Relaxed structures from a DFT study of CH3CCH2 adsorbed on N-terminated ε-TaN(10-11)

They can include metastable forms and reference structures, such as a clean host or a free molecule. Learned potentials proposed many of the starting structures, and made any amorphous part.

A slab (C3H5N48Ta48), relaxed in rev-vdW-DF2 with the first 56 atoms held:
104
Lattice="10.7408 0 0 0 10.4199 0 0 0 25" pbc="T T F"
N 3.712 1.023 6
N 9.083 3.628 6
N 3.712 6.233 6
N 9.083 8.838 6
Ta 5.541 0 6.553
Ta 0.17 2.605 6.553
Ta 5.541 5.21 6.553
Ta 0.17 7.815 6.553
Ta 2.224 0 6.961
N 7.594 0.559 6.961
Ta 7.594 2.605 6.961
N 2.224 3.164 6.961
Ta 2.224 5.21 6.961
N 7.594 5.769 6.961
Ta 7.594 7.815 6.961
N 2.224 8.374 6.961
Ta 9.648 0 7.369
Ta 4.277 2.605 7.369
Ta 9.648 5.21 7.369
Ta 4.277 7.815 7.369
N 0.735 1.023 7.922
N 6.106 3.628 7.922
N 0.735 6.233 7.922
N 6.106 8.838 7.922
N 5.292 1.023 8.447
N 10.662 3.628 8.447
N 5.292 6.233 8.447
N 10.662 8.838 8.447
Ta 7.12 0 9
Ta 1.75 2.605 9
Ta 7.12 5.21 9
Ta 1.75 7.815 9
Ta 3.803 0 9.408
N 9.174 0.559 9.408
Ta 9.174 2.605 9.408
N 3.803 3.164 9.408
Ta 3.803 5.21 9.408
N 9.174 5.769 9.408
Ta 9.174 7.815 9.408
N 3.803 8.374 9.408
Ta 0.486 0 9.816
Ta 5.857 2.605 9.816
Ta 0.486 5.21 9.816
Ta 5.857 7.815 9.816
N 2.315 1.023 10.369
N 7.685 3.628 10.369
N 2.315 6.233 10.369
N 7.685 8.838 10.369
N 6.872 1.023 10.894
N 1.501 3.628 10.894
N 6.872 6.233 10.894
N 1.501 8.838 10.894
Ta 8.7 0 11.447
Ta 3.33 2.605 11.447
Ta 8.7 5.21 11.447
Ta 3.33 7.815 11.447
N 0.01 0.556 11.85
Ta 10.738 2.598 11.822
Ta 5.394 10.401 11.843
N 5.37 3.154 11.877
Ta 5.39 5.197 11.859
N 0.015 5.763 11.86
Ta 0.023 7.804 11.853
N 5.382 8.362 11.855
Ta 7.424 2.605 12.276
Ta 2.067 5.213 12.27
Ta 7.439 7.809 12.259
Ta 2.071 10.412 12.262
N 3.925 1.024 12.804
N 9.276 3.624 12.792
N 3.9 6.243 12.784
N 9.272 8.834 12.791
N 8.416 1.007 13.328
N 8.428 6.214 13.319
N 3.038 3.614 13.369
N 3.062 8.833 13.351
Ta 10.329 0.021 13.923
Ta 10.361 5.223 13.94
Ta 4.975 7.813 13.931
Ta 4.958 2.593 13.975
Ta 6.902 10.374 14.24
N 1.592 0.548 14.284
Ta 1.503 2.556 14.333
N 6.999 3.208 14.323
Ta 6.894 5.221 14.256
N 1.638 5.821 14.319
Ta 1.497 7.833 14.272
N 7.006 8.36 14.319
Ta 3.701 0.061 14.637
Ta 9.108 2.645 14.601
Ta 3.7 5.237 14.611
Ta 9.098 7.838 14.593
N 5.471 0.932 15.117
N 5.397 6.17 15.141
N 10.738 3.581 15.181
N 10.733 8.8 15.161
C 3.162 2.274 15.756
C 4.092 3.412 16.008
H 3.579 4.311 16.51
H 2.974 0.112 16.596
H 4.93 3.212 16.7
C 3.13 1.226 16.861
H 4.029 1.244 17.495
H 2.229 1.347 17.486

A slab (C3H5N48Ta48), relaxed in rev-vdW-DF2 with the first 56 atoms held:
104
Lattice="10.7408 0 0 0 10.4199 0 0 0 25" pbc="T T F"
N 3.712 1.023 6
N 9.083 3.628 6
N 3.712 6.233 6
N 9.083 8.838 6
Ta 5.541 0 6.553
Ta 0.17 2.605 6.553
Ta 5.541 5.21 6.553
Ta 0.17 7.815 6.553
Ta 2.224 0 6.961
N 7.594 0.559 6.961
Ta 7.594 2.605 6.961
N 2.224 3.164 6.961
Ta 2.224 5.21 6.961
N 7.594 5.769 6.961
Ta 7.594 7.815 6.961
N 2.224 8.374 6.961
Ta 9.648 0 7.369
Ta 4.277 2.605 7.369
Ta 9.648 5.21 7.369
Ta 4.277 7.815 7.369
N 0.735 1.023 7.922
N 6.106 3.628 7.922
N 0.735 6.233 7.922
N 6.106 8.838 7.922
N 5.292 1.023 8.447
N 10.662 3.628 8.447
N 5.292 6.233 8.447
N 10.662 8.838 8.447
Ta 7.12 0 9
Ta 1.75 2.605 9
Ta 7.12 5.21 9
Ta 1.75 7.815 9
Ta 3.803 0 9.408
N 9.174 0.559 9.408
Ta 9.174 2.605 9.408
N 3.803 3.164 9.408
Ta 3.803 5.21 9.408
N 9.174 5.769 9.408
Ta 9.174 7.815 9.408
N 3.803 8.374 9.408
Ta 0.486 0 9.816
Ta 5.857 2.605 9.816
Ta 0.486 5.21 9.816
Ta 5.857 7.815 9.816
N 2.315 1.023 10.369
N 7.685 3.628 10.369
N 2.315 6.233 10.369
N 7.685 8.838 10.369
N 6.872 1.023 10.894
N 1.501 3.628 10.894
N 6.872 6.233 10.894
N 1.501 8.838 10.894
Ta 8.7 0 11.447
Ta 3.33 2.605 11.447
Ta 8.7 5.21 11.447
Ta 3.33 7.815 11.447
Ta 0.027 2.58 11.846
Ta 5.378 5.21 11.844
Ta 5.384 10.415 11.841
N 0.011 0.54 11.854
N 5.384 3.174 11.861
N 0.008 5.765 11.859
Ta 0.009 7.806 11.861
N 5.384 8.375 11.854
Ta 7.438 2.617 12.273
Ta 2.061 5.206 12.272
Ta 7.437 7.819 12.278
Ta 2.066 10.416 12.259
N 3.904 1.028 12.793
N 9.294 3.616 12.799
N 3.901 6.235 12.795
N 9.247 8.841 12.797
N 8.41 0.999 13.317
N 3.052 3.606 13.338
N 8.442 6.18 13.347
N 3.038 8.821 13.326
Ta 4.99 2.65 13.942
Ta 10.375 5.19 13.929
Ta 4.974 7.846 13.936
Ta 10.335 10.394 13.922
Ta 1.516 2.562 14.247
Ta 6.853 0.019 14.256
N 1.627 0.558 14.31
N 1.636 5.808 14.341
Ta 1.488 7.832 14.262
N 6.954 8.452 14.28
N 7.04 3.223 14.36
Ta 6.916 5.27 14.45
Ta 3.725 0.048 14.592
Ta 9.096 2.584 14.591
Ta 3.73 5.258 14.602
Ta 9.035 7.732 14.652
N 0.016 3.485 15.149
N 10.738 8.78 15.136
N 5.362 0.991 15.163
N 5.311 6.243 15.197
C 9.594 6.089 16.063
C 8.107 6.2 16.081
H 10.046 5.08 16.151
H 10.14 6.702 16.809
H 6.519 7.189 17.205
C 7.475 6.674 17.38
H 8.152 7.353 17.932
H 7.267 5.828 18.06

A slab (C3H5N48Ta48), relaxed in rev-vdW-DF2 with the first 56 atoms held:
104
Lattice="10.7408 0 0 0 10.4199 0 0 0 25" pbc="T T F"
N 3.712 1.023 6
N 9.083 3.628 6
N 3.712 6.233 6
N 9.083 8.838 6
Ta 5.541 0 6.553
Ta 0.17 2.605 6.553
Ta 5.541 5.21 6.553
Ta 0.17 7.815 6.553
Ta 2.224 0 6.961
N 7.594 0.559 6.961
Ta 7.594 2.605 6.961
N 2.224 3.164 6.961
Ta 2.224 5.21 6.961
N 7.594 5.769 6.961
Ta 7.594 7.815 6.961
N 2.224 8.374 6.961
Ta 9.648 0 7.369
Ta 4.277 2.605 7.369
Ta 9.648 5.21 7.369
Ta 4.277 7.815 7.369
N 0.735 1.023 7.922
N 6.106 3.628 7.922
N 0.735 6.233 7.922
N 6.106 8.838 7.922
N 5.292 1.023 8.447
N 10.662 3.628 8.447
N 5.292 6.233 8.447
N 10.662 8.838 8.447
Ta 7.12 0 9
Ta 1.75 2.605 9
Ta 7.12 5.21 9
Ta 1.75 7.815 9
Ta 3.803 0 9.408
N 9.174 0.559 9.408
Ta 9.174 2.605 9.408
N 3.803 3.164 9.408
Ta 3.803 5.21 9.408
N 9.174 5.769 9.408
Ta 9.174 7.815 9.408
N 3.803 8.374 9.408
Ta 0.486 0 9.816
Ta 5.857 2.605 9.816
Ta 0.486 5.21 9.816
Ta 5.857 7.815 9.816
N 2.315 1.023 10.369
N 7.685 3.628 10.369
N 2.315 6.233 10.369
N 7.685 8.838 10.369
N 6.872 1.023 10.894
N 1.501 3.628 10.894
N 6.872 6.233 10.894
N 1.501 8.838 10.894
Ta 8.7 0 11.447
Ta 3.33 2.605 11.447
Ta 8.7 5.21 11.447
Ta 3.33 7.815 11.447
Ta 5.383 5.209 11.84
Ta 5.383 0.002 11.856
N 0.007 0.555 11.854
Ta 0.012 2.593 11.859
N 5.383 3.167 11.854
N 0.009 5.748 11.855
Ta 0.027 7.79 11.851
N 5.386 8.381 11.862
Ta 7.436 2.609 12.266
Ta 2.063 5.203 12.259
Ta 7.445 7.821 12.276
Ta 2.056 10.414 12.267
N 3.895 1.028 12.798
N 9.254 3.628 12.795
N 3.9 6.236 12.794
N 9.296 8.827 12.814
N 8.428 0.992 13.345
N 3.036 3.609 13.323
N 8.414 6.213 13.32
N 3.056 8.819 13.331
Ta 4.967 2.642 13.937
Ta 10.333 5.188 13.925
Ta 4.984 7.86 13.941
Ta 10.343 10.374 13.972
Ta 1.53 7.759 14.242
N 1.622 0.589 14.322
Ta 1.482 2.614 14.257
N 6.947 3.25 14.258
Ta 6.843 5.238 14.256
N 1.627 5.751 14.315
Ta 6.878 0.041 14.373
N 7.036 8.444 14.352
Ta 3.73 0.044 14.6
Ta 3.721 5.249 14.591
Ta 9.127 7.765 14.608
Ta 8.995 2.583 14.667
N 10.721 3.546 15.139
N 0.05 8.668 15.147
N 5.305 1.037 15.191
N 5.356 6.205 15.162
C 9.521 0.699 15.838
C 8.101 1.043 16.089
H 7.925 2.196 16.335
H 0.706 0.407 16.858
H 7.669 0.642 17.023
C 10.389 0.606 17.081
H 10.327 1.542 17.668
H 10.036 10.206 17.733

A slab (C3H5N48Ta48), relaxed in rev-vdW-DF2 with the first 56 atoms held:
104
Lattice="10.7408 0 0 0 10.4199 0 0 0 25" pbc="T T F"
N 3.712 1.023 6
N 9.083 3.628 6
N 3.712 6.233 6
N 9.083 8.838 6
Ta 5.541 0 6.553
Ta 0.17 2.605 6.553
Ta 5.541 5.21 6.553
Ta 0.17 7.815 6.553
Ta 2.224 0 6.961
N 7.594 0.559 6.961
Ta 7.594 2.605 6.961
N 2.224 3.164 6.961
Ta 2.224 5.21 6.961
N 7.594 5.769 6.961
Ta 7.594 7.815 6.961
N 2.224 8.374 6.961
Ta 9.648 0 7.369
Ta 4.277 2.605 7.369
Ta 9.648 5.21 7.369
Ta 4.277 7.815 7.369
N 0.735 1.023 7.922
N 6.106 3.628 7.922
N 0.735 6.233 7.922
N 6.106 8.838 7.922
N 5.292 1.023 8.447
N 10.662 3.628 8.447
N 5.292 6.233 8.447
N 10.662 8.838 8.447
Ta 7.12 0 9
Ta 1.75 2.605 9
Ta 7.12 5.21 9
Ta 1.75 7.815 9
Ta 3.803 0 9.408
N 9.174 0.559 9.408
Ta 9.174 2.605 9.408
N 3.803 3.164 9.408
Ta 3.803 5.21 9.408
N 9.174 5.769 9.408
Ta 9.174 7.815 9.408
N 3.803 8.374 9.408
Ta 0.486 0 9.816
Ta 5.857 2.605 9.816
Ta 0.486 5.21 9.816
Ta 5.857 7.815 9.816
N 2.315 1.023 10.369
N 7.685 3.628 10.369
N 2.315 6.233 10.369
N 7.685 8.838 10.369
N 6.872 1.023 10.894
N 1.501 3.628 10.894
N 6.872 6.233 10.894
N 1.501 8.838 10.894
Ta 8.7 0 11.447
Ta 3.33 2.605 11.447
Ta 8.7 5.21 11.447
Ta 3.33 7.815 11.447
Ta 0.016 7.811 11.842
N 0.011 0.554 11.858
Ta 0.022 2.596 11.861
N 5.367 3.155 11.867
Ta 5.382 5.197 11.861
N 0.018 5.768 11.86
N 5.384 8.363 11.85
Ta 5.393 10.403 11.851
Ta 7.416 2.599 12.27
Ta 2.075 5.22 12.275
Ta 7.439 7.807 12.255
Ta 2.069 10.417 12.271
N 3.914 1.017 12.821
N 9.266 3.625 12.797
N 3.888 6.256 12.783
N 9.272 8.837 12.792
N 8.424 1.006 13.326
N 8.421 6.211 13.319
N 3.045 8.816 13.32
N 3.035 3.601 13.362
Ta 10.347 0.028 13.936
Ta 10.354 5.242 13.936
Ta 4.983 7.808 13.913
Ta 4.931 2.591 14.008
Ta 6.897 10.374 14.241
N 1.646 0.589 14.338
Ta 1.48 2.584 14.312
N 6.984 3.181 14.331
Ta 6.885 5.202 14.254
N 1.599 5.854 14.274
Ta 1.477 7.837 14.262
N 7.007 8.367 14.309
Ta 9.087 2.638 14.592
Ta 9.092 7.845 14.591
Ta 3.752 10.37 14.604
Ta 3.73 5.198 14.656
N 5.416 0.86 15.138
N 5.403 6.166 15.138
N 10.689 3.603 15.161
N 10.723 8.805 15.162
C 4.025 3.225 15.93
H 1.849 3.927 15.99
C 2.9 4.035 16.352
H 6 2.701 16.786
C 4.98 2.958 17.091
H 2.823 4.289 17.419
H 4.599 2.118 17.697
H 5.021 3.847 17.746

A slab (C3H5N48Ta48), relaxed in rev-vdW-DF2 with the first 56 atoms held:
104
Lattice="10.7408 0 0 0 10.4199 0 0 0 25" pbc="T T F"
N 3.712 1.023 6
N 9.083 3.628 6
N 3.712 6.233 6
N 9.083 8.838 6
Ta 5.541 0 6.553
Ta 0.17 2.605 6.553
Ta 5.541 5.21 6.553
Ta 0.17 7.815 6.553
Ta 2.224 0 6.961
N 7.594 0.559 6.961
Ta 7.594 2.605 6.961
N 2.224 3.164 6.961
Ta 2.224 5.21 6.961
N 7.594 5.769 6.961
Ta 7.594 7.815 6.961
N 2.224 8.374 6.961
Ta 9.648 0 7.369
Ta 4.277 2.605 7.369
Ta 9.648 5.21 7.369
Ta 4.277 7.815 7.369
N 0.735 1.023 7.922
N 6.106 3.628 7.922
N 0.735 6.233 7.922
N 6.106 8.838 7.922
N 5.292 1.023 8.447
N 10.662 3.628 8.447
N 5.292 6.233 8.447
N 10.662 8.838 8.447
Ta 7.12 0 9
Ta 1.75 2.605 9
Ta 7.12 5.21 9
Ta 1.75 7.815 9
Ta 3.803 0 9.408
N 9.174 0.559 9.408
Ta 9.174 2.605 9.408
N 3.803 3.164 9.408
Ta 3.803 5.21 9.408
N 9.174 5.769 9.408
Ta 9.174 7.815 9.408
N 3.803 8.374 9.408
Ta 0.486 0 9.816
Ta 5.857 2.605 9.816
Ta 0.486 5.21 9.816
Ta 5.857 7.815 9.816
N 2.315 1.023 10.369
N 7.685 3.628 10.369
N 2.315 6.233 10.369
N 7.685 8.838 10.369
N 6.872 1.023 10.894
N 1.501 3.628 10.894
N 6.872 6.233 10.894
N 1.501 8.838 10.894
Ta 8.7 0 11.447
Ta 3.33 2.605 11.447
Ta 8.7 5.21 11.447
Ta 3.33 7.815 11.447
Ta 0.015 2.599 11.845
Ta 0.017 7.808 11.85
Ta 5.39 10.401 11.849
N 0.012 0.556 11.859
N 5.382 3.161 11.85
Ta 5.383 5.205 11.854
N 0.016 5.769 11.856
N 5.378 8.358 11.861
Ta 7.44 2.605 12.274
Ta 2.072 5.216 12.27
Ta 7.432 7.811 12.263
Ta 2.069 10.412 12.26
N 3.915 1.021 12.793
N 9.286 3.628 12.799
N 3.889 6.233 12.804
N 9.265 8.838 12.794
N 8.408 0.998 13.342
N 3.046 3.579 13.316
N 8.414 6.215 13.329
N 3.063 8.826 13.354
Ta 10.339 0.029 13.93
Ta 5.005 2.603 13.905
Ta 10.361 5.222 13.94
Ta 4.97 7.795 13.94
N 1.614 0.525 14.296
N 7.011 3.208 14.327
Ta 6.858 5.222 14.265
N 1.604 5.831 14.295
Ta 1.481 7.836 14.256
N 6.99 8.382 14.323
Ta 6.854 10.402 14.259
Ta 1.606 2.596 14.453
Ta 3.655 0.09 14.627
Ta 9.133 2.645 14.602
Ta 9.084 7.847 14.592
Ta 3.624 5.137 14.677
N 5.401 0.992 15.133
N 5.361 6.145 15.146
N 0.016 3.598 15.192
N 10.722 8.79 15.163
C 3.298 3.509 15.969
C 2.881 2.124 16.271
H 3.687 1.408 16.571
H 3.264 5.633 16.772
H 2.105 2.045 17.059
C 3.218 4.544 17.09
H 2.24 4.472 17.596
H 4.04 4.448 17.817
